Relaxed surfaces of SiF6Cu2C2O2 (P-3)

Miller indices refer to the conventional cell with roughly a = 4.9 Å, c = 11.4 Å. A slab's termination, or an adsorbate's site, needn't be the most stable one. Unless it was free, the lattice is the bulk crystal's, which may come from another functional.

A (0001) slab (2 C, 2 Cu, 6 F, 2 O and 1 Si atoms), relaxed in r2SCAN+rVV10+U:
13
Lattice="4.8137 0 0 -2.4069 4.1688 0 0 0 24.0235" pbc="T T F"
O 2.407 1.39 7.068
C 2.407 1.39 8.203
Cu 2.407 1.39 9.98
F 0.674 1.203 11.031
F -1.702 2.984 11.031
F 1.028 4.151 11.031
Si 0 0 12.012
F 1.379 0.018 12.992
F 4.109 1.185 12.992
F 1.733 2.966 12.992
Cu 0 2.779 14.044
C 0 2.779 15.82
O 0 2.779 16.955

A (01-13) slab (8 C, 8 Cu, 24 F, 8 O and 4 Si atoms), relaxed in r2SCAN+rVV10+U with the first 26 atoms held:
52
Lattice="4.8137 0 0 -2.4069 16.6506 0 0 0 27.9853" pbc="T T F"
F 0.703 0.244 11.384
C 0 13.094 11.806
F 3.786 3.767 11.87
Cu 0 5.517 12.008
F 3.083 1.581 12.56
Si 2.407 3.131 12.617
O 2.407 10.569 12.574
F 1.731 4.681 12.673
O 0 12.344 12.659
Cu 0 0.746 13.226
F 1.028 2.495 13.363
C 2.407 9.819 13.427
F -0.703 6.019 13.849
F 3.11 3.375 14.136
F 1.379 6.898 14.622
C 2.407 16.225 14.558
Cu 2.407 8.648 14.76
F 0.676 4.712 15.312
O 0 13.7 15.326
Si 0 6.263 15.369
F -0.676 7.813 15.426
O 2.407 15.476 15.411
Cu 2.407 3.877 15.978
F 3.435 5.627 16.116
C 0 12.951 16.179
F 1.704 9.15 16.601
O 2.366 4.298 7.035
C 2.377 3.551 7.887
F 1.624 16.399 8.432
F 1.357 0.629 9.134
Cu 2.393 2.387 9.231
Si 4.768 0.046 9.843
F -1.777 15.09 9.838
O 0.004 7.51 9.886
F 4.126 1.595 9.971
C 0.002 6.721 10.703
F 1.011 16.068 10.729
Cu -0.166 14.54 10.784
F 1.706 2.885 11.1
F 0.701 6.509 16.885
Cu 0.166 11.505 17.202
C 2.405 2.672 17.282
F -1.011 9.976 17.256
F 3.094 7.799 18.015
O 2.403 1.884 18.099
Si 2.453 9.347 18.143
F 1.777 10.954 18.148
Cu 0.014 7.007 18.754
F 1.049 8.765 18.851
F 3.19 9.646 19.554
C 0.03 5.843 20.099
O 0.041 5.095 20.951

A (11-22) slab (10 C, 10 Cu, 30 F, 10 O and 5 Si atoms), relaxed in r2SCAN+rVV10+U with the first 27 atoms held:
65
Lattice="8.3377 0 0 0 12.0002 0 0 0 26.9236" pbc="T T F"
Si 4.169 0.965 11.257
O 2.779 6.458 11.479
C 2.779 5.418 11.935
F 4.184 2.417 12.127
Cu 1.39 11.104 12.072
F 2.982 0.349 12.294
F 5.371 0.338 12.27
F 1.186 2.547 12.425
F 7.136 2.558 12.449
F 8.322 0.48 12.592
Cu 2.779 3.792 12.647
C 1.39 9.479 12.784
O 1.39 8.439 13.239
Si 0 1.931 13.462
O 6.948 7.423 13.684
C 6.948 6.383 14.14
Cu 5.558 0.069 14.277
F 0.015 3.382 14.332
F 1.202 1.304 14.475
F 7.151 1.315 14.499
F 5.355 3.513 14.629
F 2.967 3.524 14.654
F 4.153 1.445 14.797
Cu 6.948 4.758 14.851
C 5.558 10.444 14.989
O 5.558 9.404 15.444
Si 4.169 2.896 15.667
O 3.632 11.13 6.43
C 4.347 11.377 7.268
F 0.153 10.808 7.894
F 7.262 0.917 8.016
F 1.329 0.903 8.181
O 1.644 5.429 8.492
Cu 5.453 11.8 8.615
C 1.623 4.332 8.774
Si 0.054 0.045 8.924
Cu 1.583 2.62 9.218
O 6.519 5.545 9.331
C 6.706 4.516 9.766
F 7.08 11.387 9.784
F 1.126 11.38 10.046
F 0.015 1.484 10.052
F 2.99 1.634 10.243
F 5.371 1.58 10.189
F 4.166 11.554 10.373
Cu 6.943 2.898 10.47
Cu 1.395 0.964 16.454
F 4.171 4.308 16.551
F 5.348 2.228 16.681
F 2.967 2.282 16.735
F 8.323 2.378 16.872
F 7.212 4.482 16.878
F 1.257 4.475 17.139
C 1.631 11.346 17.158
O 1.819 10.317 17.592
Cu 6.754 1.242 17.706
Si 8.284 3.817 17.999
C 6.715 11.53 18.149
Cu 2.884 4.062 18.309
O 6.694 10.433 18.431
F 7.009 2.959 18.743
F 1.075 2.945 18.908
F 8.185 5.054 19.03
C 3.99 4.485 19.655
O 4.706 4.732 20.493
